Relaxed structures from a DFT study of these cases:
- (dimethylamino)trimethylsilane adsorbed on amorphous SiO2 with 4.1 Si-CH3 per nm²
- the reaction SiMe3(NMe2) → SiMe3* + NMe2* (opening one of the surface's Si-O bonds; SiMe3(NMe2) = (dimethylamino)trimethylsilane) on amorphous SiO2 with 4.1 Si-CH3 per nm²

They can include metastable forms and reference structures, such as a clean host or a free molecule. Learned potentials proposed many of the starting structures, and made any amorphous part.

A slab (C6H24O54Si29), relaxed in r2SCAN+rVV10 with the first 34 atoms held:
113
Lattice="12.0481 0 0 -0.1842 12.0409 0 0 0 32.5" pbc="T T F"
H 6.495 8.504 6
H 1.397 2.37 6.221
H 5.891 4.253 6.189
H 11.44 11.547 6.236
O 0.269 11.59 6.618
O 0.771 2.226 6.933
O 8.161 3.645 7.092
H 10.634 4.226 7.212
Si 6.606 3.958 7.436
Si 6.571 8.685 7.449
Si 0.771 0.764 7.654
O 7.192 10.182 7.744
H 2.94 4.14 7.884
Si 9.444 3.98 8.027
O 5.941 2.668 8.148
O 7.549 7.546 8.092
O 5.076 8.57 8.086
O 2.237 0.405 8.21
O 6.488 5.182 8.481
O 9.145 0.083 8.704
O 11.695 0.874 8.784
O 9.067 5.368 8.81
O 3.884 10.753 8.875
O 9.703 2.679 8.951
Si 7.654 6.183 8.968
Si 7.948 10.878 9
Si 3.326 0.06 9.346
Si 10.2 1.178 9.301
Si 4.285 9.267 9.312
O 8.806 9.659 9.647
O 2.968 8.441 9.835
O 6.863 11.426 10.101
O 5.329 9.28 10.562
O 2.308 11.819 10.685
Si 2.996 4.306 9.335
O 2.989 5.9 9.479
O 4.468 1.165 9.659
Si 5.356 2.518 9.666
O 4.366 3.745 9.985
O 1.779 3.631 10.172
O 7.331 6.455 10.527
Si 2.85 7.031 10.594
O 6.512 2.623 10.814
O 10.332 1.085 10.901
Si 9.224 9.486 11.204
O 1.421 6.818 11.338
O 10.703 10.049 11.439
O 11.709 3.27 11.582
O 4.147 7.028 11.582
Si 1.28 3.34 11.688
O 9.044 7.975 11.716
Si 7.104 11.454 11.711
O 9.016 3.141 11.82
Si 10.439 2.333 11.932
Si 4.982 8.397 11.916
Si 7.571 2.407 12.026
Si 7.706 7.088 11.963
Si 2.027 0.321 12.131
O 7.921 0.839 12.066
O 8.204 10.356 12.093
O 1.976 1.956 12.215
O 0.338 11.861 12.355
O 6.424 7.958 12.513
O 1.652 4.597 12.683
Si 11.458 10.613 12.748
O 5.883 11.218 12.743
Si 1.168 6.159 12.806
O 3.97 9.248 12.848
O 8.067 5.99 13.071
O 0.338 9.365 13.191
O 2.794 11.663 13.247
O 10.735 1.773 13.406
O 11.717 6.21 13.438
O 7.052 2.723 13.537
O 1.95 7.203 13.799
Si 3.384 10.307 13.932
O 10.416 11.196 13.864
H 10.397 4.319 14.169
H 8.923 3.445 14.293
Si 1.163 8.554 14.324
Si 5.997 11.186 14.404
Si 10.32 0.655 14.504
Si 8.568 5.841 14.625
H 7.114 9.071 14.692
H 8.318 10.346 14.718
O 8.759 0.97 14.849
C 9.479 4.242 14.752
O 6.211 0.668 14.927
Si 7.348 1.807 14.892
O 2.269 9.583 14.865
O 4.567 10.656 14.945
Si 11.322 6.654 14.999
O 9.728 6.956 15.002
C 7.316 10.084 15.042
H 6.29 5.438 15.436
O 0.057 8.047 15.384
H 6.745 7.131 15.612
C 7.105 6.106 15.72
H 0.357 0.71 15.783
H 9.743 3.965 15.771
H -0.05 4.397 15.834
C 11.345 0.826 16.019
H 7.281 10.081 16.135
C 11.96 5.414 16.221
H 11.204 1.804 16.484
C 7.123 2.743 16.458
H 6.108 3.146 16.49
H 0.925 5.71 16.497
H 7.82 3.553 16.643
H 11.083 0.061 16.752
H 7.337 5.944 16.774
H 11.362 5.411 17.135
H 7.209 2.021 17.273

A slab (C11H39NO54Si30), relaxed in r2SCAN+rVV10 with the first 34 atoms held:
135
Lattice="12.0481 0 0 -0.1842 12.0409 0 0 0 32.5" pbc="T T F"
H 6.495 8.504 6
H 1.397 2.37 6.221
H 5.891 4.253 6.189
H 11.44 11.547 6.236
O 0.269 11.591 6.618
O 0.771 2.226 6.933
O 8.161 3.645 7.092
H 10.633 4.226 7.212
Si 6.606 3.958 7.436
Si 6.571 8.685 7.449
Si 0.771 0.764 7.654
O 7.192 10.182 7.744
H 2.94 4.14 7.884
Si 9.444 3.98 8.027
O 5.941 2.668 8.148
O 7.549 7.546 8.092
O 5.076 8.57 8.086
O 2.237 0.405 8.21
O 6.488 5.182 8.481
O 9.145 0.083 8.704
O 11.695 0.874 8.784
O 9.067 5.368 8.81
O 3.884 10.753 8.875
O 9.703 2.679 8.951
Si 7.654 6.183 8.968
Si 7.948 10.878 9.001
Si 3.326 0.06 9.347
Si 10.2 1.178 9.301
Si 4.285 9.267 9.312
O 8.806 9.659 9.647
O 2.968 8.441 9.835
O 6.863 11.426 10.101
O 5.329 9.28 10.562
O 2.308 11.819 10.685
Si 2.994 4.304 9.335
O 2.982 5.898 9.48
O 4.468 1.165 9.659
Si 5.355 2.519 9.666
O 4.365 3.746 9.985
O 1.777 3.627 10.171
O 7.333 6.452 10.529
Si 2.848 7.031 10.594
O 6.511 2.624 10.813
O 10.333 1.088 10.901
Si 9.224 9.486 11.204
O 1.421 6.819 11.342
O 10.702 10.048 11.445
O 11.707 3.272 11.587
O 4.147 7.026 11.579
Si 1.279 3.339 11.689
O 9.044 7.975 11.716
Si 7.107 11.456 11.709
O 9.014 3.143 11.825
Si 10.437 2.334 11.935
Si 4.982 8.394 11.913
Si 7.568 2.408 12.026
Si 7.707 7.087 11.965
Si 2.026 0.32 12.131
O 7.924 0.841 12.063
O 8.204 10.357 12.093
O 1.973 1.954 12.217
O 0.34 11.854 12.362
O 6.424 7.957 12.512
O 1.657 4.595 12.682
O 5.884 11.223 12.739
Si 1.172 6.157 12.809
O 3.97 9.247 12.843
Si 11.456 10.61 12.758
O 8.067 5.996 13.079
O 0.329 9.358 13.205
O 2.797 11.665 13.246
O 10.731 1.772 13.409
O 11.724 6.204 13.448
O 7.04 2.719 13.535
O 1.957 7.201 13.8
Si 3.385 10.306 13.925
O 10.415 11.197 13.873
H 10.389 4.311 14.178
H 8.904 3.454 14.296
Si 1.168 8.547 14.329
Si 6 11.184 14.398
Si 10.309 0.657 14.507
Si 8.57 5.849 14.633
H 7.103 9.065 14.673
H 8.318 10.331 14.707
O 8.744 0.966 14.839
C 9.469 4.242 14.759
O 6.201 0.663 14.933
Si 7.336 1.806 14.892
O 2.273 9.582 14.861
O 4.571 10.652 14.937
Si 11.329 6.647 15.009
O 9.737 6.958 15.009
C 7.315 10.073 15.032
O 0.071 8.037 15.398
H 6.294 5.454 15.464
H 6.752 7.146 15.63
C 7.114 6.121 15.735
H 0.323 0.723 15.827
H 9.728 3.959 15.778
H -0.063 4.385 15.852
C 11.306 0.838 16.037
H 7.281 10.061 16.124
H 2.588 0.079 16.157
C 11.959 5.404 16.233
H 11.151 1.817 16.495
C 7.109 2.738 16.46
H 6.088 3.127 16.497
H 0.929 5.691 16.505
H 7.794 3.558 16.642
H 4.619 8.741 16.557
H 11.032 0.074 16.768
H 7.354 5.963 16.789
H 3.978 0.598 17.108
H 11.364 5.413 17.149
H 0.932 10.347 17.054
C 2.956 0.231 17.183
H 7.209 2.015 17.274
H 5.785 11.556 17.413
H 3.389 7.962 17.548
H 2.339 1.024 17.633
C 4.313 8.547 17.586
C 1.363 10.529 18.048
N 2.705 11.059 17.96
H 5.076 7.925 18.063
C 5.581 11.219 18.43
Si 4.052 10.145 18.533
H 1.352 9.579 18.588
H 0.692 11.221 18.579
H 6.452 10.658 18.78
H 5.666 0.063 19.063
C 3.762 9.673 20.324
H 2.866 9.06 20.447
H 4.603 9.09 20.71
H 3.647 10.557 20.955
